Relaxed point defects in SbLiTe2 (P-3m1)

Each is one defect in a periodic cell, named by the atoms that it adds and removes. Nearby atoms may have rearranged, and its site needn't be the most stable one. Unless it was free, the lattice is the bulk crystal's, which may come from another functional.

One Sb vacancy (Li18Sb17Te36), relaxed in r2SCAN+rVV10:
71
Lattice="-12.8622 0 0 6.4311 -11.139 0 -19.2933 11.139 14.1461" pbc="T T T"
Sb -4.334 -7.506 0
Sb 4.334 -7.506 0
Sb -2.097 -3.633 0
Sb 2.097 -3.633 0
Sb -8.667 0 0
Sb -4.195 0 0
Sb -6.431 -3.713 0.115
Te -6.431 -8.643 1.779
Te -10.701 -1.248 1.779
Te -2.161 -1.248 1.779
Te -2.186 -8.688 1.85
Te 2.186 -8.688 1.85
Te -8.56 -4.942 1.851
Te -4.302 -4.942 1.851
Te 0 -4.901 1.85
Te -6.431 -1.255 1.851
Li -12.862 0 3.019
Li 0 -7.426 3.44
Li -8.399 -7.406 3.485
Li -4.463 -7.406 3.485
Li -6.431 -3.713 3.548
Li -10.613 -3.571 3.485
Li -2.249 -3.571 3.485
Li -8.645 -0.162 3.485
Li -4.217 -0.162 3.485
Te -10.689 -6.172 5.199
Te -2.173 -6.172 5.199
Te -12.862 -2.453 5.229
Te -14.986 1.226 5.229
Te -10.738 1.226 5.229
Te -6.431 1.204 5.199
Te -6.431 -6.152 5.298
Te -8.543 -2.494 5.298
Te -4.319 -2.494 5.298
Sb -19.293 3.713 6.958
Sb -15.001 -3.705 7.073
Sb -10.723 -3.705 7.073
Sb -17.14 0 7.073
Sb -12.862 0 7.073
Sb -8.584 0 7.073
Sb -15.001 3.705 7.073
Sb -10.723 3.705 7.073
Sb -6.431 -3.713 7.188
Te -21.405 2.494 8.848
Te -17.181 2.494 8.848
Te -19.293 6.152 8.848
Te -19.293 -1.204 8.947
Te -14.986 -1.226 8.917
Te -10.738 -1.226 8.917
Te -12.862 2.453 8.917
Te -23.552 6.172 8.947
Te -15.035 6.172 8.947
Li -19.293 3.713 10.599
Li -21.508 0.162 10.661
Li -17.079 0.162 10.661
Li -23.476 3.571 10.661
Li -15.111 3.571 10.661
Li -25.724 7.426 10.706
Li -21.261 7.406 10.661
Li -17.325 7.406 10.661
Li -12.862 0 11.127
Te -19.293 1.255 12.295
Te -25.724 4.901 12.296
Te -21.422 4.942 12.295
Te -17.164 4.942 12.295
Te -27.911 8.688 12.296
Te -23.538 8.688 12.296
Te -23.563 1.248 12.367
Te -15.023 1.248 12.367
Te -19.293 8.643 12.367
Sb -19.293 3.713 14.031
